Relaxed surfaces of BaPbTi2O6 (I4mm)

Miller indices refer to the conventional cell with roughly a = 5.6 Å, c = 8.1 Å. A slab's termination, or an adsorbate's site, needn't be the most stable one. Unless it was free, the lattice is the bulk crystal's, which may come from another functional.

A (001) slab (3 Ba, 18 O, 3 Pb and 6 Ti atoms), relaxed in r2SCAN with the first 12 atoms held:
30
Lattice="5.5486 0 0 0 5.5486 0 0 0 28.2034" pbc="T T F"
Ba 0 0 11.841
Pb 2.774 2.774 12.131
O 1.417 1.417 13.736
O 4.132 1.417 13.736
O 1.417 4.132 13.736
O 4.132 4.132 13.736
Ti 2.774 0 14.028
Ti 0 2.774 14.028
O 2.774 0 15.804
O 0 2.774 15.804
Ba 2.774 2.774 16.072
Pb 0 0 16.363
Pb 0 0 7.859
O 1.333 1.333 9.194
O 4.215 1.333 9.194
O 1.333 4.215 9.194
O 4.215 4.215 9.194
Ti 2.774 0 9.614
Ti 0 2.774 9.614
O 2.774 0 11.343
O 0 2.774 11.343
O 1.334 1.334 17.903
O 4.214 1.334 17.903
O 1.334 4.214 17.903
O 4.214 4.214 17.903
Ti 2.774 0 18.3
Ti 0 2.774 18.3
O 2.774 0 20.013
O 0 2.774 20.013
Ba 0 0 20.198

A (114) slab (6 Ba, 36 O, 6 Pb and 12 Ti atoms), relaxed in r2SCAN with the first 24 atoms held:
60
Lattice="7.8469 0 0 3.9234 8.915 0 0 0 26.951" pbc="T T F"
O 1.962 0.171 11.602
O 5.885 0.171 11.602
O 3.923 4.688 11.624
O 7.847 4.614 11.664
Ti 5.885 4.79 11.902
Ti 9.809 4.79 11.902
O 1.92 2.924 12.575
O 5.927 2.924 12.575
Ba 3.923 7.487 12.77
Pb 7.847 7.625 13.025
O 3.923 1.161 13.527
O 7.847 1.235 13.487
O 5.885 5.633 13.464
O 9.809 5.633 13.464
Ti 1.962 1.336 13.764
Ti 5.885 1.336 13.764
O 5.927 8.386 14.438
O 9.767 8.386 14.438
Ba 7.847 4.033 14.632
Pb 3.923 4.171 14.888
O 1.962 2.179 15.327
O 5.885 2.179 15.327
O 7.847 6.696 15.349
O 3.923 6.622 15.389
O 3.923 2.689 7.702
O 7.847 2.875 7.699
Ti 1.975 2.515 8.186
Ti 5.872 2.515 8.186
O 1.966 0.905 8.902
O 5.881 0.905 8.902
Ba 7.847 5.357 9.092
Pb 3.923 5.578 9.375
O 2.014 3.624 9.565
O 5.833 3.624 9.565
O 7.847 8.038 9.739
O 3.923 7.991 9.787
Ti 5.902 8.262 10.069
Ti 9.791 8.262 10.069
O 5.845 6.313 10.547
O 9.849 6.313 10.547
Ba 3.923 2.023 10.973
Pb 7.847 2.127 11.283
Ti 5.866 6.772 15.692
Ti 9.828 6.772 15.692
O 5.81 4.946 16.206
O 9.884 4.946 16.206
Ba 3.923 0.512 16.864
Pb 7.847 0.772 16.95
O 3.923 3.294 17.214
O 7.847 3.466 17.193
O 5.839 7.529 17.261
O 9.855 7.529 17.261
Ti 1.975 3.289 17.577
Ti 5.872 3.289 17.577
O 1.818 1.586 18.091
O 6.029 1.586 18.091
Pb 7.847 5.53 18.399
Ba 3.923 5.933 18.424
O 5.929 4.386 18.99
O 9.765 4.386 18.99
